Relaxed structures from a DFT study of the reaction Sb (second layer) + Si (top layer) → Sb (top layer) + Si (second layer) (direct exchange between the top two layers; the two bonded atoms swap places directly, with no adatom or vacancy to help) on clean Si(001)-2×1

They can include metastable forms and reference structures, such as a clean host or a free molecule. Learned potentials proposed many of the starting structures, and made any amorphous part.

A slab (H32SbSi111, net moment 1 μB), relaxed in r2SCAN+rVV10 with the first 64 atoms held:
144
Lattice="15.3748 0 0 0 15.3748 0 0 0 22.5" pbc="T T F"
H 1.922 0.789 6
H 5.766 0.789 6
H 9.609 0.789 6
H 13.453 0.789 6
H 1.922 3.055 6
H 5.766 3.055 6
H 9.609 3.055 6
H 13.453 3.055 6
H 1.922 4.633 6
H 5.766 4.633 6
H 9.609 4.633 6
H 13.453 4.633 6
H 1.922 6.899 6
H 5.766 6.899 6
H 9.609 6.899 6
H 13.453 6.899 6
H 1.922 8.476 6
H 5.766 8.476 6
H 9.609 8.476 6
H 13.453 8.476 6
H 1.922 10.742 6
H 5.766 10.742 6
H 9.609 10.742 6
H 13.453 10.742 6
H 1.922 12.32 6
H 5.766 12.32 6
H 9.609 12.32 6
H 13.453 12.32 6
H 1.922 14.586 6
H 5.766 14.586 6
H 9.609 14.586 6
H 13.453 14.586 6
Si 1.922 1.922 6.968
Si 5.766 1.922 6.968
Si 9.609 1.922 6.968
Si 13.453 1.922 6.968
Si 1.922 5.766 6.968
Si 5.766 5.766 6.968
Si 9.609 5.766 6.968
Si 13.453 5.766 6.968
Si 1.922 9.609 6.968
Si 5.766 9.609 6.968
Si 9.609 9.609 6.968
Si 13.453 9.609 6.968
Si 1.922 13.453 6.968
Si 5.766 13.453 6.968
Si 9.609 13.453 6.968
Si 13.453 13.453 6.968
Si 0 1.922 8.327
Si 3.844 1.922 8.327
Si 7.687 1.922 8.327
Si 11.531 1.922 8.327
Si 0 5.766 8.327
Si 3.844 5.766 8.327
Si 7.687 5.766 8.327
Si 11.531 5.766 8.327
Si 0 9.609 8.327
Si 3.844 9.609 8.327
Si 7.687 9.609 8.327
Si 11.531 9.609 8.327
Si 0 13.453 8.327
Si 3.844 13.453 8.327
Si 7.687 13.453 8.327
Si 11.531 13.453 8.327
Si 3.906 0 9.679
Si 7.671 0 9.684
Si 11.597 0 9.68
Si 15.357 0 9.687
Si 3.863 3.843 9.684
Si 7.631 3.845 9.688
Si 11.544 3.843 9.687
Si 15.314 3.842 9.679
Si 3.909 7.687 9.683
Si 7.664 7.687 9.683
Si 11.588 7.687 9.681
Si 15.359 7.687 9.685
Si 3.863 11.532 9.684
Si 7.631 11.53 9.688
Si 11.544 11.532 9.687
Si 15.314 11.533 9.679
Si 1.953 0 10.94
Si 9.643 0 10.935
Si 1.892 3.843 10.938
Si 1.954 7.688 10.941
Si 9.632 7.687 10.938
Si 1.892 11.532 10.938
Si 9.584 3.852 10.96
Si 9.584 11.523 10.96
Si 5.79 0 11.135
Si 13.479 0 11.144
Si 5.739 3.845 11.141
Si 13.427 3.835 11.133
Si 5.791 7.688 11.148
Si 13.476 7.688 11.135
Si 5.739 11.53 11.141
Si 13.427 11.54 11.133
Si 1.92 1.922 12.267
Si 9.61 1.916 12.27
Si 1.923 5.764 12.266
Si 9.576 5.783 12.276
Si 1.923 9.611 12.267
Si 9.576 9.592 12.276
Si 1.92 13.452 12.266
Si 9.61 13.458 12.269
Si 5.76 1.918 12.544
Si 13.469 5.759 12.532
Si 13.469 9.617 12.532
Si 5.76 13.457 12.544
Si 13.449 1.921 12.554
Si 5.769 5.761 12.555
Si 5.769 9.614 12.555
Si 13.449 13.454 12.555
Si 3.735 1.815 13.802
Si 11.421 1.8 13.813
Si 0.105 2.029 13.803
Si 7.786 2.007 13.795
Si 0.11 5.653 13.803
Si 7.802 5.68 13.791
Si 11.433 5.791 13.765
Si 3.739 5.871 13.801
Si 3.739 9.505 13.801
Si 11.432 9.585 13.764
Si 0.109 9.721 13.803
Si 7.802 9.695 13.791
Si 0.105 13.345 13.802
Si 7.786 13.367 13.794
Si 3.735 13.561 13.802
Si 11.421 13.576 13.813
Si 0.99 0 14.536
Si 8.683 -0.001 14.54
Si 2.851 3.844 14.537
Si 10.491 3.804 14.536
Si 0.987 7.687 14.535
Si 2.852 11.532 14.537
Si 10.489 11.572 14.536
Si 10.772 7.688 14.969
Si 8.274 3.837 15.216
Si 8.273 11.537 15.218
Si 3.213 0.001 15.261
Si 10.906 0.001 15.284
Si 0.626 3.841 15.266
Si 3.211 7.688 15.255
Si 0.627 11.534 15.265
Sb 8.176 7.687 15.426

A slab (H32SbSi111, net moment 1 μB), relaxed in r2SCAN+rVV10 with the first 64 atoms held:
144
Lattice="15.3748 0 0 0 15.3748 0 0 0 22.5" pbc="T T F"
H 1.922 0.789 6
H 5.766 0.789 6
H 9.609 0.789 6
H 13.453 0.789 6
H 1.922 3.055 6
H 5.766 3.055 6
H 9.609 3.055 6
H 13.453 3.055 6
H 1.922 4.633 6
H 5.766 4.633 6
H 9.609 4.633 6
H 13.453 4.633 6
H 1.922 6.899 6
H 5.766 6.899 6
H 9.609 6.899 6
H 13.453 6.899 6
H 1.922 8.476 6
H 5.766 8.476 6
H 9.609 8.476 6
H 13.453 8.476 6
H 1.922 10.742 6
H 5.766 10.742 6
H 9.609 10.742 6
H 13.453 10.742 6
H 1.922 12.32 6
H 5.766 12.32 6
H 9.609 12.32 6
H 13.453 12.32 6
H 1.922 14.586 6
H 5.766 14.586 6
H 9.609 14.586 6
H 13.453 14.586 6
Si 1.922 1.922 6.968
Si 5.766 1.922 6.968
Si 9.609 1.922 6.968
Si 13.453 1.922 6.968
Si 1.922 5.766 6.968
Si 5.766 5.766 6.968
Si 9.609 5.766 6.968
Si 13.453 5.766 6.968
Si 1.922 9.609 6.968
Si 5.766 9.609 6.968
Si 9.609 9.609 6.968
Si 13.453 9.609 6.968
Si 1.922 13.453 6.968
Si 5.766 13.453 6.968
Si 9.609 13.453 6.968
Si 13.453 13.453 6.968
Si 0 1.922 8.327
Si 3.844 1.922 8.327
Si 7.687 1.922 8.327
Si 11.531 1.922 8.327
Si 0 5.766 8.327
Si 3.844 5.766 8.327
Si 7.687 5.766 8.327
Si 11.531 5.766 8.327
Si 0 9.609 8.327
Si 3.844 9.609 8.327
Si 7.687 9.609 8.327
Si 11.531 9.609 8.327
Si 0 13.453 8.327
Si 3.844 13.453 8.327
Si 7.687 13.453 8.327
Si 11.531 13.453 8.327
Si 7.674 -0.001 9.687
Si 11.587 0 9.689
Si 15.356 -0.001 9.685
Si 3.861 3.844 9.684
Si 7.633 3.844 9.682
Si 11.562 3.844 9.678
Si 15.314 3.844 9.682
Si 3.903 7.69 9.679
Si 7.675 7.688 9.687
Si 11.587 7.687 9.689
Si 15.356 7.688 9.685
Si 3.857 11.531 9.685
Si 7.621 11.531 9.68
Si 11.545 11.531 9.685
Si 15.309 11.531 9.681
Si 3.903 15.372 9.679
Si 1.951 -0.001 10.94
Si 1.893 3.843 10.941
Si 9.597 3.844 10.929
Si 1.951 7.688 10.939
Si 1.888 11.531 10.94
Si 9.574 11.531 10.938
Si 9.633 0.006 10.963
Si 9.633 7.682 10.963
Si 5.743 3.843 11.136
Si 13.432 3.843 11.144
Si 5.791 7.696 11.132
Si 13.48 7.689 11.142
Si 5.735 11.531 11.14
Si 13.424 11.531 11.14
Si 5.791 15.366 11.132
Si 13.48 15.373 11.141
Si 1.926 1.921 12.268
Si 9.643 1.944 12.269
Si 9.643 5.743 12.268
Si 1.925 5.766 12.267
Si 1.922 9.609 12.268
Si 9.603 9.616 12.276
Si 9.603 13.446 12.274
Si 1.922 13.453 12.267
Si 5.751 1.913 12.532
Si 13.456 1.918 12.549
Si 5.751 5.773 12.533
Si 13.456 5.769 12.55
Si 13.455 9.612 12.55
Si 13.455 13.45 12.55
Si 5.765 9.612 12.551
Si 5.765 13.45 12.552
Si 7.799 1.935 13.74
Si 7.798 5.751 13.74
Si 3.738 1.812 13.806
Si 11.425 1.848 13.792
Si 0.109 2.028 13.8
Si 0.109 5.658 13.8
Si 11.425 5.84 13.792
Si 3.737 5.878 13.806
Si 3.737 9.502 13.804
Si 11.428 9.519 13.803
Si 0.108 9.716 13.805
Si 7.787 9.745 13.816
Si 0.108 13.344 13.804
Si 7.788 13.317 13.816
Si 11.427 13.544 13.803
Si 3.736 13.561 13.803
Si 0.993 -0.001 14.536
Si 2.858 3.845 14.537
Si 0.993 7.687 14.537
Si 8.71 7.743 14.517
Si 2.855 11.531 14.539
Si 10.525 11.532 14.546
Si 8.712 15.318 14.518
Si 10.913 3.844 14.902
Si 10.921 0.004 15.22
Si 10.92 7.683 15.219
Si 0.633 3.843 15.257
Si 3.217 7.691 15.267
Si 0.631 11.53 15.264
Si 8.301 11.531 15.296
Si 3.217 15.373 15.266
Sb 8.322 3.843 15.454
